Relaxed structures: Pmmn Ag3Sn(001) on P21/c Bi2O3(010)

3 cells of Ag3Sn(001) on 2 of Bi2O3(010), with [010] along [100]; the film is strained by −2.4% and −4.0% in the plane and +4.4% along its normal. The learned potential PET-MAD placed the film on the substrate, for up to three pairs of terminations. DFT then relaxed up to 6 Å on each side of the interface, with the rest of the substrate held and the rest of the film rigid, and the same atoms of each slab alone.

The interface (54 Ag, 40 Bi, 60 O and 18 Sn atoms), relaxed in r2SCAN+rVV10:
172
Lattice="5.8694 0 0 -0.1272 13.7384 0 0 0 50.4" pbc="T T F"
O 0.53 4.808 7.247
O 3.401 11.677 7.247
Bi 2.363 5.796 7.31
Bi 5.234 12.665 7.31
O 3.383 4.24 8.304
O 0.385 11.11 8.304
Bi 3.431 1.818 8.44
Bi 0.433 8.687 8.44
O 1.498 0.028 8.587
O 4.369 6.897 8.587
Bi 5.336 4.848 9.076
O 1.583 6.756 9.055
Bi 2.338 11.717 9.076
O 4.454 13.625 9.055
O 5.311 2.51 9.195
O 2.313 9.379 9.195
Bi 0.515 0.858 10.257
O 2.507 2.023 10.313
Bi 3.387 7.727 10.257
O 5.378 8.892 10.313
O 3.863 5.469 11.266
O 0.864 12.339 11.266
Bi 1.961 4.389 11.361
Bi 4.832 11.258 11.361
Bi 3.814 1.535 12.478
O 0.961 6.01 12.463
Bi 0.816 8.404 12.478
O 3.832 12.88 12.463
O 0.051 3.356 12.591
O 2.922 10.225 12.591
O 2.82 3.513 13.105
O 5.691 10.383 13.105
O 1.91 0.859 13.233
Bi 4.927 5.334 13.218
O 4.781 7.728 13.233
Bi 1.928 12.204 13.218
Bi 0.916 2.506 14.355
Bi 3.787 9.376 14.355
O 4.839 1.423 14.468
O 1.841 8.292 14.468
O 0.405 4.857 15.257
O 3.276 11.726 15.257
Bi 2.351 5.941 15.37
Bi 5.222 12.81 15.37
Bi 3.491 1.9 16.507
O 3.346 4.294 16.492
Bi 0.493 8.769 16.507
O 0.347 11.163 16.492
O 1.384 0.079 16.62
O 4.255 6.948 16.62
O 1.487 6.79 17.134
O 4.358 13.66 17.134
Bi 5.249 4.97 17.247
Bi 2.251 11.839 17.247
O 5.395 2.576 17.262
O 2.396 9.445 17.262
Bi 0.52 0.928 18.384
Bi 3.391 7.798 18.384
O 2.466 2.012 18.497
O 5.337 8.881 18.497
O 3.901 5.447 19.285
O 0.903 12.316 19.285
Bi 1.955 4.363 19.398
Bi 4.827 11.232 19.398
Bi 3.814 1.535 20.536
O 0.961 6.01 20.521
Bi 0.816 8.404 20.536
O 3.832 12.88 20.521
O 0.051 3.356 20.648
O 2.922 10.225 20.648
O 2.82 3.513 21.163
O 5.691 10.383 21.163
Bi 1.93 12.186 21.246
O 1.896 0.867 21.267
Bi 4.924 5.341 21.258
O 4.782 7.717 21.274
Bi 0.916 2.498 22.4
Bi 3.765 9.331 22.406
O 4.797 1.49 22.547
O 1.869 8.241 22.471
O 3.302 11.714 23.346
Bi 5.255 12.826 23.324
O 0.415 4.847 23.458
Bi 2.385 5.977 23.513
O 1.352 0.122 24.48
O 0.412 11.255 24.47
Bi 3.491 2.019 24.612
O 3.446 4.345 24.637
Bi 0.434 8.859 24.581
O 4.261 6.978 24.684
O 1.397 6.878 25.143
O 2.443 9.546 25.098
O 4.351 13.686 25.052
Bi 2.329 11.855 25.219
O 5.434 2.571 25.376
Bi 5.34 5.127 25.351
Bi 0.388 0.836 26.238
Bi 3.408 8.086 26.429
O 5.374 9.002 26.51
O 2.51 1.638 26.602
Sn 2.897 1.294 28.623
Sn 2.804 5.69 28.634
Ag 5.678 10.246 28.594
Sn 2.719 10.362 28.694
Ag 5.739 5.765 28.91
Ag 5.741 1.219 29.115
Ag 4.176 12.62 29.585
Ag 1.283 12.657 29.563
Ag 1.39 3.476 29.732
Ag 4.269 3.498 29.749
Ag 1.359 8.025 29.691
Ag 4.238 8.028 29.772
Ag 1.254 10.353 31.276
Ag 4.205 10.363 31.303
Ag 1.354 5.78 31.426
Ag 4.243 5.777 31.443
Ag 1.406 1.158 31.477
Ag 4.313 1.161 31.578
Ag 2.821 3.482 32.349
Ag 2.762 8.101 32.328
Ag 2.722 12.583 32.282
Sn 5.767 3.489 32.382
Sn 5.711 8.084 32.41
Sn 5.669 12.603 32.358
Sn 2.825 1.19 34.142
Sn 2.783 5.77 34.142
Sn 2.74 10.349 34.142
Ag 5.759 1.19 34.229
Ag 5.716 5.77 34.229
Ag 5.674 10.349 34.229
Ag 1.338 3.479 35.129
Ag 4.265 3.481 35.129
Ag 1.296 8.059 35.129
Ag 4.223 8.061 35.129
Ag 1.254 12.638 35.129
Ag 4.181 12.64 35.129
Ag 1.353 1.191 36.834
Ag 4.297 1.189 36.832
Ag 1.311 5.77 36.834
Ag 4.255 5.769 36.832
Ag 1.268 10.35 36.834
Ag 4.212 10.348 36.832
Ag 2.802 3.48 37.732
Ag 2.76 8.059 37.732
Ag 2.718 12.639 37.732
Sn 5.737 3.478 37.823
Sn 5.695 8.058 37.823
Sn 5.653 12.637 37.823
Sn 2.82 1.191 39.498
Sn 2.778 5.77 39.498
Sn 2.735 10.35 39.498
Ag 5.758 1.189 39.624
Ag 5.716 5.769 39.624
Ag 5.673 10.348 39.624
Ag 1.315 3.483 40.504
Ag 4.28 3.48 40.498
Ag 1.273 8.062 40.504
Ag 4.238 8.06 40.498
Ag 1.23 12.642 40.504
Ag 4.195 12.639 40.498
Ag 1.332 1.19 42.239
Ag 4.318 1.196 42.232
Ag 1.289 5.77 42.239
Ag 4.275 5.775 42.232
Ag 1.247 10.349 42.239
Ag 4.233 10.355 42.232
Ag 2.804 3.482 42.997
Ag 2.762 8.061 42.997
Ag 2.72 12.641 42.997
Sn 5.733 3.487 43.226
Sn 5.691 8.067 43.226
Sn 5.648 12.646 43.226

The strained slab of Pmmn Ag3Sn(001) alone (54 Ag and 18 Sn atoms), relaxed in r2SCAN+rVV10:
72
Lattice="5.8694 0 0 -0.1272 13.7384 0 0 0 28" pbc="T T F"
Sn 2.819 1.222 6.684
Sn 2.776 5.801 6.684
Sn 2.734 10.381 6.684
Ag 5.754 1.222 6.97
Ag 5.711 5.801 6.97
Ag 5.669 10.38 6.97
Ag 1.363 3.513 7.726
Ag 4.232 3.51 7.725
Ag 1.32 8.093 7.726
Ag 4.19 8.089 7.725
Ag 1.278 12.672 7.726
Ag 4.147 12.669 7.725
Ag 1.369 1.22 9.447
Ag 4.27 1.222 9.446
Ag 1.327 5.8 9.447
Ag 4.228 5.802 9.446
Ag 1.284 10.379 9.447
Ag 4.185 10.381 9.446
Ag 2.799 3.511 10.334
Ag 2.757 8.09 10.334
Ag 2.714 12.67 10.334
Sn 5.733 3.51 10.438
Sn 5.691 8.09 10.438
Sn 5.649 12.669 10.438
Sn 2.823 1.22 12.161
Ag 5.757 1.22 12.247
Sn 2.781 5.799 12.161
Ag 5.715 5.799 12.247
Sn 2.739 10.379 12.161
Ag 5.672 10.379 12.247
Ag 1.337 3.509 13.147
Ag 4.264 3.511 13.148
Ag 1.294 8.088 13.147
Ag 4.221 8.09 13.148
Ag 1.252 12.668 13.147
Ag 4.179 12.67 13.148
Ag 1.351 1.22 14.853
Ag 4.295 1.219 14.851
Ag 1.309 5.8 14.853
Ag 4.253 5.798 14.851
Ag 1.267 10.379 14.853
Ag 4.211 10.377 14.851
Ag 2.801 3.509 15.751
Sn 5.736 3.508 15.841
Ag 2.758 8.089 15.751
Sn 5.693 8.087 15.841
Ag 2.716 12.668 15.751
Sn 5.651 12.667 15.841
Sn 2.818 1.22 17.516
Sn 2.776 5.8 17.516
Sn 2.734 10.379 17.516
Ag 5.757 1.219 17.643
Ag 5.714 5.798 17.643
Ag 5.672 10.378 17.643
Ag 1.314 3.512 18.522
Ag 4.279 3.51 18.517
Ag 1.271 8.092 18.522
Ag 4.236 8.089 18.517
Ag 1.229 12.671 18.522
Ag 4.194 12.669 18.517
Ag 1.33 1.22 20.258
Ag 4.316 1.225 20.25
Ag 1.288 5.799 20.258
Ag 4.274 5.805 20.25
Ag 1.245 10.379 20.258
Ag 4.231 10.384 20.25
Ag 2.803 3.511 21.015
Ag 2.76 8.091 21.015
Ag 2.718 12.67 21.015
Sn 5.732 3.517 21.245
Sn 5.689 8.096 21.245
Sn 5.647 12.676 21.245
